Relaxed surfaces of WAlB (Cmcm)

Miller indices refer to the conventional cell with roughly a = 3.2 Å, b = 13.9 Å, c = 3.1 Å. A slab's termination, or an adsorbate's site, needn't be the most stable one. Unless it was free, the lattice is the bulk crystal's, which may come from another functional.

A (010) slab (4 Al, 4 B and 4 W atoms), relaxed in r2SCAN:
12
Lattice="3.105 0 0 0 3.2031 0 0 0 27.2618" pbc="T T F"
Al 0.776 0 7.354
W 2.329 1.602 8.929
B 0.776 0 9.656
B 2.329 0 10.629
W 0.776 1.602 11.403
Al 2.329 0 12.931
Al 0.776 1.602 14.331
W 2.329 0 15.859
B 0.776 1.602 16.633
B 2.329 1.602 17.606
W 0.776 0 18.333
Al 2.329 1.602 19.908

A (170) slab (14 Al, 14 B and 14 W atoms), relaxed in r2SCAN:
42
Lattice="3.105 0 0 0 13.1946 0 0 0 26.2237" pbc="T T F"
Al 2.329 7.37 7.471
B 2.329 3.549 7.726
B 0.776 2.88 7.848
W 0.776 5.225 7.995
Al 0.776 12.269 8.224
W 2.329 1.323 8.26
Al 2.329 10.056 8.917
B 2.329 6.164 9.417
W 0.776 7.878 9.65
W 2.329 3.927 10.015
B 0.776 5.603 10.232
Al 0.776 1.702 10.326
Al 2.329 12.709 10.516
B 2.329 8.852 11.066
W 0.776 10.561 11.23
W 2.329 6.579 11.705
B 0.776 8.35 11.923
Al 0.776 4.375 12.117
Al 2.329 2.276 12.36
B 2.329 11.548 12.676
W 0.776 0.097 12.822
W 2.329 9.306 13.402
B 0.776 11.049 13.547
Al 0.776 7.127 13.864
Al 2.329 5.028 14.107
B 2.329 1.053 14.301
W 0.776 2.824 14.519
W 2.329 12.037 14.994
B 0.776 0.551 15.158
Al 0.776 9.889 15.707
Al 2.329 7.701 15.898
B 2.329 3.8 15.991
W 0.776 5.476 16.209
W 2.329 1.525 16.573
B 0.776 3.239 16.806
Al 0.776 12.541 17.306
W 0.776 8.08 17.964
Al 2.329 10.329 18
W 2.329 4.178 18.228
B 2.329 6.522 18.375
B 0.776 5.854 18.498
Al 0.776 2.032 18.753

A (111) slab (10 Al, 10 B and 10 W atoms), relaxed in r2SCAN:
30
Lattice="4.461 0 0 -1.1499 7.0469 0 0 0 24.4943" pbc="T T F"
B 3.979 0.409 7.465
Al 3.961 2.615 7.512
W 1.723 1.057 7.672
Al 1.727 3.973 7.824
B 1.75 6.192 7.959
W -0.486 5.621 8.265
B 1.802 0.041 9.62
W 4.005 0.783 9.751
Al 1.774 2.319 9.939
Al -0.463 3.67 10.061
W 1.78 5.202 10.412
B -0.451 5.953 10.505
B 2.919 6.729 11.801
W 1.824 0.437 11.905
Al 4.057 1.969 12.12
Al 1.831 3.315 12.374
W -0.396 4.846 12.59
B 1.819 5.601 12.694
B 0.729 6.377 13.989
W 4.108 0.081 14.082
Al 1.891 1.613 14.433
Al -0.347 2.965 14.555
W 1.883 4.5 14.743
B -0.374 5.243 14.874
W 0.764 6.71 16.229
B 2.988 6.139 16.536
Al 4.161 1.31 16.67
W -0.296 4.227 16.822
Al 1.927 2.668 16.982
B 1.909 4.875 17.029

A (150) slab (10 Al, 10 B and 10 W atoms), relaxed in r2SCAN:
30
Lattice="3.105 0 0 0 10.6084 0 0 0 23.8678" pbc="T T F"
Al 0.776 7.955 7.378
B 0.776 1.168 7.47
B 2.329 1.846 7.479
Al 2.329 5.662 7.644
W 2.329 10.186 7.666
W 0.776 3.439 7.992
B 2.329 4.222 9.526
Al 2.329 8.111 9.647
W 2.329 1.926 9.823
Al 0.776 10.294 9.777
W 0.776 5.891 9.978
B 0.776 3.556 10.27
B 2.329 6.635 11.551
W 2.329 4.304 11.88
Al 2.329 10.565 11.877
Al 0.776 2.067 11.991
W 0.776 8.328 11.988
B 0.776 5.997 12.316
B 2.329 9.076 13.598
W 2.329 6.742 13.89
W 0.776 0.098 14.045
Al 2.329 2.338 14.091
Al 0.776 4.521 14.221
B 0.776 8.411 14.342
W 2.329 9.193 15.875
W 0.776 2.446 16.201
Al 0.776 6.971 16.223
B 0.776 0.178 16.389
B 2.329 0.856 16.398
Al 2.329 4.677 16.49
